Relaxed point defects in Li5Mn6O16 (R32)

Each is one defect in a periodic cell, named by the atoms that it adds and removes. Nearby atoms may have rearranged, and its site needn't be the most stable one. Unless it was free, the lattice is the bulk crystal's, which may come from another functional.

One O vacancy (Li20Mn24O63, net moment 62 μB), relaxed in r2SCAN:
107
Lattice="5.7318 -3.3093 9.304 -5.7318 -3.3093 9.304 0 0 -27.9119" pbc="T T T"
Mn 1.384 -0.82 -25.568
O -1.524 -1.161 -22.135
O -2.944 -1.826 -19.964
O -0.288 -1.907 -19.696
Li 2.798 -1.672 -18.065
O 1.147 -2.482 -17.492
O -1.359 -2.541 -17.386
O 4.307 -2.598 -17.233
Mn -1.488 -4.117 -16.274
Mn 4.295 -4.125 -16.27
Mn -0.069 -1.636 -16.298
Li 1.378 -4.111 -16.241
O 5.666 -3.331 -15.281
O -0.187 -3.165 -15.294
O 1.257 -0.792 -15.341
O -2.928 -3.441 -15.177
O 2.942 -3.541 -15.04
Li 2.796 -1.675 -14.514
Mn 2.85 -4.91 -13.856
Li -0.023 -3.295 -13.397
O 1.527 -4.353 -12.862
O -3.973 -4.024 -12.843
O -1.548 -4.227 -12.732
O -2.673 -1.712 -12.596
O 0.063 -1.564 -12.51
Li 2.847 -3.363 -11.692
Mn -2.843 -3.317 -11.626
Mn -1.401 -0.846 -11.59
O 0.022 -5.088 -10.69
O -2.713 -4.931 -10.659
O -1.548 -2.42 -10.503
O -3.981 -2.597 -10.43
O 1.592 -2.21 -10.25
Li -0.004 -3.337 -9.836
Mn 3.104 -1.83 -9.492
Li 2.806 -4.995 -8.755
O 2.945 -3.121 -8.253
O -1.553 -1.183 -8.191
O -2.938 -3.192 -8.083
O 5.655 -3.301 -7.991
O 1.264 -5.83 -7.919
O -0.166 -3.452 -7.948
Mn -0.079 -5.012 -6.972
Li 1.429 -2.712 -6.996
Mn -1.516 -2.526 -6.992
Mn 4.267 -2.513 -7.007
O 4.306 -4.032 -6.035
O -2.971 -1.821 -6.017
O -1.363 -4.099 -5.875
O 1.151 -4.171 -5.756
O -0.296 -1.897 -5.78
Li 2.82 -4.976 -5.185
Mn 0.003 -3.293 -4.721
Li 5.705 -3.305 -4.641
Li 2.83 -1.695 -4.105
O -0.255 -4.742 -3.575
O 1.164 -2.504 -3.585
O -1.348 -2.556 -3.465
O -2.931 -4.823 -3.276
O -0.017 -0.023 -3.33
O 4.369 -2.583 -3.249
Mn -1.408 -4.099 -2.436
Li 1.457 -4.129 -2.361
Mn -0.034 -1.642 -2.357
Mn -4.305 -4.077 -2.278
O -0.147 -3.231 -1.388
O 1.301 -0.838 -1.388
O -1.466 -5.639 -1.266
O -5.724 -3.311 -1.286
O -2.818 -3.501 -1.184
O 2.975 -3.533 -1.09
Li -2.876 -1.67 -0.546
Li 2.837 -1.695 -0.541
Mn 2.814 -4.948 -0.005
Li -0.035 -0.032 -0.004
Li -0.04 -3.303 0.531
O 1.499 -4.353 1.066
O -1.759 -4.226 1.121
O -2.766 -1.783 1.389
O -0.016 -1.571 1.392
Mn 1.361 -5.809 2.301
Li 2.818 -3.315 2.325
Mn -2.806 -3.234 2.499
O -0.054 -5.044 3.231
O -2.852 -4.918 3.209
O -3.996 -2.571 3.542
O -1.556 -2.443 3.476
O 1.523 -2.276 3.57
Li 0.045 -3.344 4.141
Mn 2.824 -1.681 4.661
Li 2.829 -4.942 5.187
O 2.966 -3.103 5.741
O -2.898 -3.192 5.873
O -0.133 -3.44 6.033
O 1.33 -5.815 6.071
Mn -0.034 -4.994 7.018
Mn -4.338 -2.548 6.982
Mn -1.467 -2.542 7.013
Li 1.422 -2.496 6.995
Mn 4.303 -2.493 6.964
O 4.348 -4.077 7.906
O -1.344 -4.1 8.1
O 1.17 -4.149 8.251
Mn 0 -3.318 9.321
O -0.287 -4.73 10.446
O -2.951 -4.798 10.664
O -1.542 -5.443 12.847
